Relaxed structures from a DFT study of Si on In's site at the In core of the 90° Shockley partial in InP (F-43m)

They can include metastable forms and reference structures, such as a clean host or a free molecule. Learned potentials proposed many of the starting structures, and made any amorphous part.

The defect in the dipole's cell (In287P288Si, charge +1), relaxed in r2SCAN:
576
Lattice="20.4103 -20.5032 0.021 22.9027 20.5032 -0.0398 0 0 16.707" pbc="T T T"
P 11.417 -10.667 0.019
P 21.138 -7.26 0.002
P 28.303 -7.272 0.002
In 8.948 -6.372 0.01
In 23.549 -6.401 0.001
In 30.704 -6.442 0.025
P 30.781 -3.874 0.011
P 37.691 -3.932 0
P 8.836 -3.815 0.007
P 16.485 -3.825 0
P 23.696 -3.839 -0.003
In 3.959 -2.98 0.003
In 18.939 -2.989 -0.001
P 19.371 -0.453 -0.006
In 1.107 0.431 -0.002
In 8.245 0.42 0.038
P 15.009 2.913 0.022
P 36.879 2.936 -0.008
P 22.08 2.992 -0.007
In 17.387 3.86 0.008
In 24.5 3.868 -0.011
P 17.419 6.403 0.01
P 24.603 6.422 -0.005
P 31.885 6.359 0.038
In 19.819 7.261 -0.001
In 27.025 7.267 0
In 34.308 7.251 -0.009
P 12.653 9.777 -0.011
P 19.832 9.814 0.006
P 27.054 9.828 -0.006
In 15.043 10.622 0.034
In 22.229 10.686 -0.008
In 29.473 10.684 0.006
P 22.178 13.244 -0.015
P 29.438 13.248 -0.017
In 17.391 14.024 -0.003
In 24.583 14.102 -0.022
In 19.637 17.494 -0.032
P 3.534 -0.441 0.061
In 31.87 3.779 0.113
P 15.006 13.169 0.09
Si 14.666 0.665 0.237
In 33.183 -3.092 0.289
P 33.93 -0.62 0.902
In 12.172 0.591 1.363
P 36.004 -0.631 1.742
P 12.735 -3.724 1.907
In 12.669 -6.309 2.021
In 15.231 -2.881 2.014
P 30.049 -0.504 2.008
P 15.825 -0.309 1.954
In 25.389 0.445 1.994
In 40.847 0.451 2.037
P 11.457 2.998 1.975
In 6.758 3.895 2.03
In 9.064 7.275 2.028
In 23.223 17.513 2.047
P 22.842 20.06 2.043
P 17.625 -17.503 2.087
In 20.035 -16.642 2.092
P 19.911 -14.086 2.091
P 27.083 -14.063 2.065
In 15.031 -13.263 2.096
In 22.319 -13.238 2.089
P 15.037 -10.682 2.091
P 22.285 -10.681 2.088
P 29.45 -10.688 2.077
In 31.861 -9.911 2.091
In 10.215 -9.765 2.112
In 17.461 -9.814 2.094
In 24.685 -9.823 2.088
P 31.846 -7.373 2.095
P 24.72 -7.267 2.088
P 10.228 -7.176 2.097
P 17.515 -7.242 2.098
In 19.947 -6.404 2.092
In 27.122 -6.428 2.087
P 27.226 -3.868 2.079
P 5.219 -3.815 2.104
P 20.101 -3.842 2.1
In 36.512 -3.144 2.103
In 22.529 -2.969 2.082
In 29.623 -3.046 2.096
In 7.64 -2.917 2.136
P 22.944 -0.428 2.061
In 4.79 0.432 2.12
In 18.271 0.461 2.075
P 4.396 2.978 2.067
P 18.525 3.002 2.101
P 25.713 2.992 2.065
In 35.546 3.721 2.079
In 28.169 3.824 2.074
In 13.802 3.912 2.074
In 20.924 3.868 2.088
P 35.509 6.319 2.067
P 13.86 6.44 2.069
P 21.009 6.419 2.089
P 28.246 6.391 2.082
In 30.68 7.239 2.131
In 16.254 7.261 2.101
In 23.412 7.286 2.085
P 16.247 9.802 2.117
P 23.437 9.843 2.083
P 30.706 9.821 2.094
In 18.637 10.66 2.095
In 25.849 10.7 2.081
P 18.585 13.212 2.095
P 25.811 13.261 2.07
In 20.97 14.086 2.076
In 28.226 14.128 2.075
P 20.836 16.642 2.057
In 34.225 -6.545 2.224
P 7.251 -0.377 2.231
P 33.035 2.881 2.251
P 34.164 -4.006 2.411
In 32.351 0.413 2.653
P 12.354 -0.423 3.774
In 28.829 0.424 4.041
In 37.084 0.428 3.991
P 13.86 -7.172 4.144
In 11.642 -2.891 4.07
P 26.442 -0.442 4.134
P 39.564 -0.436 4.055
In 1.137 0.438 4.146
P 14.948 2.993 4.147
P 36.851 2.972 4.148
P 7.893 3.098 4.132
In 39.29 3.843 4.128
In 10.289 3.91 4.097
P 10.269 6.454 4.104
P 24.436 16.652 4.14
In 19.636 17.527 4.132
P 21.229 -17.513 4.178
In 23.63 -16.658 4.179
P 16.277 -14.099 4.178
P 23.506 -14.104 4.177
In 25.901 -13.251 4.171
In 18.696 -13.237 4.178
P 11.423 -10.675 4.192
P 18.674 -10.674 4.178
P 25.854 -10.7 4.175
In 28.252 -9.879 4.17
In 13.836 -9.761 4.169
In 21.091 -9.827 4.177
P 21.138 -7.267 4.178
P 28.249 -7.337 4.177
In 30.662 -6.603 4.19
In 23.545 -6.403 4.174
In 16.298 -6.32 4.16
In 9.029 -6.237 4.19
P 30.64 -4.078 4.169
P 37.702 -3.906 4.204
P 23.685 -3.846 4.171
P 16.405 -3.733 4.152
P 9.067 -3.628 4.191
In 3.936 -2.987 4.181
In 18.895 -2.958 4.172
In 26.092 -2.99 4.165
P 3.545 -0.443 4.165
P 19.317 -0.421 4.211
In 14.707 0.441 4.185
In 21.768 0.442 4.164
P 29.36 2.944 4.185
P 22.092 2.989 4.17
In 17.337 3.852 4.184
In 24.512 3.858 4.157
P 17.418 6.402 4.19
P 24.619 6.421 4.165
P 31.882 6.352 4.242
In 34.312 7.239 4.162
In 12.665 7.262 4.163
In 19.815 7.26 4.18
In 27.039 7.282 4.166
P 12.648 9.803 4.171
P 19.832 9.812 4.18
P 27.081 9.851 4.164
In 15.051 10.608 4.214
In 22.227 10.683 4.173
In 29.503 10.733 4.173
P 22.175 13.239 4.164
P 29.509 13.316 4.156
In 17.393 14.042 4.189
In 24.577 14.097 4.156
In 31.854 3.772 4.333
P 15.027 13.147 4.265
In 8.353 0.577 4.367
In 32.925 -3.13 4.491
P 32.249 -0.639 5.131
In 10.857 0.58 5.593
P 30.17 -0.64 5.952
P 36.122 -0.503 6.137
In 40.82 0.437 6.144
P 17.513 -7.217 6.243
In 29.584 -3.136 6.244
In 25.344 0.46 6.244
P 11.45 3.019 6.165
In 6.765 3.884 6.248
In 28.132 3.854 6.246
P 13.843 6.413 6.247
In 9.077 7.259 6.21
P 25.803 13.245 6.242
In 20.973 14.098 6.249
In 28.217 14.106 6.238
P 20.833 16.656 6.225
In 23.221 17.527 6.225
P 22.852 20.077 6.189
P 17.602 -17.513 6.26
In 20.019 -16.653 6.265
P 19.9 -14.093 6.27
P 27.089 -14.07 6.268
In 15.073 -13.216 6.266
In 22.311 -13.246 6.267
P 22.275 -10.686 6.269
P 29.457 -10.697 6.256
P 15.052 -10.646 6.253
In 31.86 -9.895 6.287
In 10.217 -9.767 6.278
In 17.472 -9.786 6.257
In 24.676 -9.83 6.261
P 31.848 -7.353 6.299
P 24.705 -7.275 6.267
P 10.23 -7.178 6.274
In 27.109 -6.456 6.268
In 19.946 -6.393 6.259
In 12.666 -6.295 6.256
P 27.188 -3.901 6.266
P 5.202 -3.844 6.258
P 20.092 -3.835 6.255
P 12.737 -3.706 6.257
In 36.505 -3.051 6.276
In 22.521 -2.972 6.258
In 7.612 -2.923 6.259
In 15.238 -2.901 6.298
P 6.996 -0.434 6.305
P 22.928 -0.431 6.256
In 4.626 0.427 6.29
In 18.123 0.444 6.313
P 4.389 2.985 6.251
P 18.499 2.984 6.269
P 25.691 3.002 6.257
In 20.905 3.849 6.257
In 35.64 3.846 6.278
In 13.829 3.863 6.25
P 21.008 6.407 6.264
P 28.235 6.414 6.263
P 35.559 6.407 6.253
In 16.236 7.253 6.28
In 23.412 7.272 6.254
In 30.666 7.266 6.306
P 16.245 9.798 6.301
P 23.437 9.831 6.257
P 30.702 9.84 6.268
In 18.638 10.653 6.269
In 25.848 10.685 6.252
P 18.594 13.202 6.268
In 34.237 -6.536 6.369
P 15.664 -0.366 6.399
P 33.221 2.939 6.432
P 34.19 -3.992 6.486
In 33.842 0.462 6.823
P 10.591 -0.437 7.987
In 29.118 0.432 8.194
In 37.36 0.404 8.169
In 25.9 -13.205 8.342
P 25.877 -10.656 8.348
In 13.84 -9.794 8.348
In 28.284 -9.832 8.343
P 13.89 -7.222 8.321
In 26.094 -2.962 8.345
In 11.264 -2.905 8.251
P 39.748 -0.45 8.279
P 26.624 -0.432 8.263
In 21.759 0.446 8.336
P 36.881 2.938 8.345
P 7.938 2.978 8.316
P 22.078 2.992 8.35
P 29.391 2.973 8.313
In 10.298 3.882 8.263
In 24.495 3.868 8.344
In 39.295 3.858 8.323
P 10.262 6.429 8.296
P 24.604 6.422 8.35
In 12.659 7.245 8.335
In 34.307 7.253 8.345
P 12.653 9.784 8.345
P 27.055 9.828 8.347
In 22.241 10.698 8.345
P 29.439 13.248 8.336
P 22.184 13.255 8.338
In 24.588 14.108 8.331
P 24.454 16.664 8.312
In 19.638 17.497 8.321
P 21.221 -17.515 8.353
In 23.619 -16.655 8.355
P 16.281 -14.084 8.359
P 23.514 -14.096 8.353
In 18.697 -13.218 8.358
P 11.416 -10.666 8.373
P 18.665 -10.65 8.356
In 21.086 -9.813 8.355
P 28.306 -7.277 8.354
P 21.127 -7.249 8.357
In 8.949 -6.369 8.365
In 16.326 -6.378 8.351
In 23.541 -6.395 8.355
In 30.708 -6.45 8.38
P 30.784 -3.881 8.365
P 37.692 -3.929 8.353
P 8.85 -3.814 8.361
P 16.47 -3.82 8.352
P 23.683 -3.832 8.353
In 3.963 -2.977 8.355
In 18.92 -2.979 8.355
P 3.534 -0.439 8.411
P 19.352 -0.445 8.355
In 1.108 0.432 8.351
In 8.201 0.406 8.37
P 15.019 3.104 8.351
In 17.39 3.912 8.359
P 31.884 6.359 8.391
P 17.45 6.45 8.364
In 19.841 7.29 8.353
In 27.025 7.267 8.354
P 19.845 9.838 8.359
In 15.044 10.627 8.389
In 29.474 10.685 8.359
P 15.007 13.174 8.444
In 17.392 14.027 8.351
In 31.868 3.779 8.466
In 33.185 -3.094 8.643
In 14.563 0.595 8.563
P 33.931 -0.621 9.255
In 12.062 0.584 9.79
P 36.004 -0.63 10.096
P 12.746 -3.719 10.273
P 17.627 -17.502 10.44
In 20.038 -16.64 10.444
P 19.912 -14.083 10.441
P 27.088 -14.064 10.417
In 15.031 -13.26 10.449
In 22.321 -13.237 10.44
P 15.035 -10.678 10.442
P 22.284 -10.679 10.438
P 29.454 -10.69 10.43
In 24.686 -9.823 10.438
P 24.719 -7.267 10.437
In 27.121 -6.429 10.437
In 12.666 -6.299 10.377
P 27.225 -3.87 10.428
In 22.513 -2.964 10.44
In 29.622 -3.049 10.447
In 15.263 -2.914 10.426
P 30.047 -0.506 10.357
P 22.924 -0.422 10.426
In 25.374 0.445 10.352
In 40.851 0.452 10.392
P 4.394 2.978 10.418
P 11.43 3.023 10.356
P 18.516 2.987 10.444
P 25.709 2.991 10.42
In 35.546 3.722 10.432
In 28.166 3.823 10.428
In 6.756 3.894 10.377
In 13.785 3.935 10.405
In 20.909 3.861 10.442
P 35.509 6.32 10.42
P 21.011 6.415 10.442
P 28.244 6.39 10.437
P 13.848 6.465 10.444
In 9.071 7.272 10.377
In 16.249 7.266 10.449
In 23.412 7.284 10.44
P 23.439 9.842 10.437
P 30.706 9.82 10.448
In 18.638 10.665 10.449
In 25.85 10.7 10.435
P 18.586 13.216 10.449
P 25.811 13.261 10.424
In 20.972 14.089 10.43
In 28.226 14.127 10.427
P 20.837 16.645 10.41
In 23.224 17.515 10.4
P 22.848 20.062 10.399
In 31.867 -9.92 10.455
In 10.214 -9.765 10.467
In 17.457 -9.799 10.452
P 31.849 -7.38 10.453
P 10.228 -7.178 10.452
P 17.501 -7.224 10.466
In 19.936 -6.393 10.45
P 5.22 -3.816 10.455
P 20.082 -3.83 10.462
In 36.513 -3.144 10.457
In 7.641 -2.919 10.485
P 15.897 -0.428 10.535
In 4.785 0.432 10.474
In 18.27 0.434 10.473
In 30.678 7.238 10.485
P 16.248 9.808 10.473
In 34.226 -6.546 10.58
P 7.241 -0.379 10.584
P 33.035 2.881 10.603
P 34.166 -4.007 10.765
In 32.35 0.413 11.002
P 12.323 -0.437 12.187
In 37.085 0.427 12.345
In 11.629 -2.9 12.432
P 39.565 -0.437 12.407
In 28.83 0.423 12.39
In 10.265 3.933 12.448
P 21.231 -17.514 12.531
In 23.632 -16.659 12.533
P 16.277 -14.1 12.53
P 23.508 -14.105 12.529
In 25.902 -13.253 12.522
In 18.696 -13.237 12.529
P 11.422 -10.678 12.545
P 18.674 -10.674 12.528
P 25.854 -10.701 12.525
In 28.252 -9.879 12.521
In 13.835 -9.764 12.522
In 21.091 -9.827 12.527
P 21.137 -7.267 12.527
P 28.249 -7.337 12.527
P 13.858 -7.177 12.5
In 30.662 -6.602 12.543
In 23.545 -6.405 12.524
In 9.025 -6.242 12.542
P 30.641 -4.078 12.521
P 23.684 -3.848 12.52
P 9.058 -3.634 12.546
In 3.936 -2.987 12.533
In 18.882 -2.953 12.546
In 26.092 -2.991 12.515
P 3.555 -0.441 12.53
P 26.443 -0.444 12.483
In 1.144 0.438 12.505
In 21.767 0.441 12.549
P 29.36 2.943 12.537
P 14.935 2.977 12.487
P 22.088 2.988 12.525
P 36.851 2.971 12.501
P 7.876 3.101 12.49
In 17.323 3.843 12.516
In 39.291 3.842 12.481
In 24.509 3.858 12.512
P 17.413 6.395 12.537
P 24.617 6.42 12.522
P 10.261 6.471 12.472
In 12.667 7.248 12.547
In 34.312 7.237 12.515
In 19.809 7.256 12.527
In 27.037 7.28 12.521
P 12.65 9.793 12.542
P 19.83 9.808 12.532
P 27.079 9.849 12.519
In 22.225 10.681 12.525
In 29.501 10.731 12.527
P 22.174 13.237 12.517
P 29.506 13.313 12.509
In 17.393 14.04 12.544
In 24.576 14.096 12.509
P 24.436 16.652 12.493
In 19.637 17.526 12.486
In 16.296 -6.325 12.556
P 37.703 -3.907 12.559
P 16.397 -3.741 12.591
P 19.318 -0.419 12.624
In 14.68 0.426 12.612
P 31.882 6.351 12.596
In 15.05 10.605 12.57
P 15.026 13.144 12.622
In 8.341 0.582 12.716
In 31.853 3.771 12.686
In 32.925 -3.13 12.843
P 32.25 -0.639 13.481
In 10.831 0.575 13.955
P 30.172 -0.638 14.303
P 36.121 -0.504 14.489
In 40.819 0.435 14.498
P 11.418 3.014 14.518
P 22.851 20.075 14.543
P 17.602 -17.514 14.613
In 20.02 -16.656 14.617
P 19.901 -14.097 14.62
P 27.083 -14.069 14.626
In 15.073 -13.22 14.619
In 22.311 -13.249 14.618
P 15.053 -10.652 14.606
P 22.276 -10.69 14.619
P 29.451 -10.687 14.614
In 31.856 -9.89 14.645
In 10.216 -9.771 14.632
In 17.477 -9.804 14.615
In 24.676 -9.832 14.612
P 24.706 -7.278 14.616
P 10.227 -7.183 14.627
P 17.526 -7.239 14.611
In 27.11 -6.456 14.619
In 19.955 -6.402 14.616
In 12.666 -6.313 14.612
P 27.19 -3.902 14.616
P 5.196 -3.844 14.612
P 20.105 -3.845 14.609
P 12.719 -3.725 14.619
In 29.584 -3.134 14.594
In 36.505 -3.052 14.63
In 22.532 -2.979 14.613
In 7.604 -2.924 14.609
P 22.953 -0.44 14.616
In 25.362 0.459 14.6
P 4.387 2.982 14.61
P 18.489 2.988 14.612
P 25.694 3.002 14.609
In 13.81 3.786 14.596
In 20.904 3.849 14.608
In 35.64 3.844 14.631
In 6.759 3.886 14.607
In 28.135 3.854 14.599
P 13.851 6.348 14.626
P 21 6.404 14.615
P 28.235 6.413 14.616
P 35.558 6.405 14.606
In 16.23 7.233 14.628
In 9.065 7.271 14.57
In 23.406 7.27 14.608
P 23.433 9.828 14.61
P 30.701 9.839 14.622
In 18.633 10.642 14.622
In 25.845 10.684 14.606
P 18.591 13.193 14.622
P 25.801 13.243 14.596
In 20.97 14.092 14.602
In 28.215 14.105 14.591
P 20.832 16.652 14.579
In 23.22 17.524 14.579
P 31.846 -7.349 14.655
In 34.235 -6.535 14.723
In 15.192 -2.875 14.718
P 7.022 -0.428 14.685
In 4.643 0.425 14.658
In 18.091 0.459 14.709
In 30.666 7.265 14.66
P 16.24 9.78 14.656
P 34.189 -3.991 14.84
P 33.22 2.938 14.785
P 15.55 -0.275 14.975
In 33.842 0.461 15.175
P 10.651 -0.438 16.344
In 29.13 0.432 16.547
In 37.359 0.403 16.522
In 11.247 -2.926 16.6
P 39.746 -0.453 16.631
P 26.641 -0.435 16.616
In 10.298 3.897 16.616
P 21.219 -17.517 16.708
In 23.617 -16.656 16.712
P 16.28 -14.087 16.712
P 23.51 -14.097 16.708
In 18.7 -13.23 16.712
In 25.893 -13.203 16.698
P 18.672 -10.666 16.71
P 25.873 -10.655 16.703
In 13.843 -9.803 16.702
In 21.09 -9.822 16.708
In 28.278 -9.827 16.7
P 13.894 -7.231 16.675
In 16.33 -6.389 16.705
In 26.104 -2.964 16.698
In 21.78 0.445 16.683
P 7.944 2.985 16.675
P 29.394 2.973 16.666
In 39.293 3.856 16.676
P 10.258 6.438 16.653
In 12.658 7.238 16.684
P 24.451 16.659 16.666
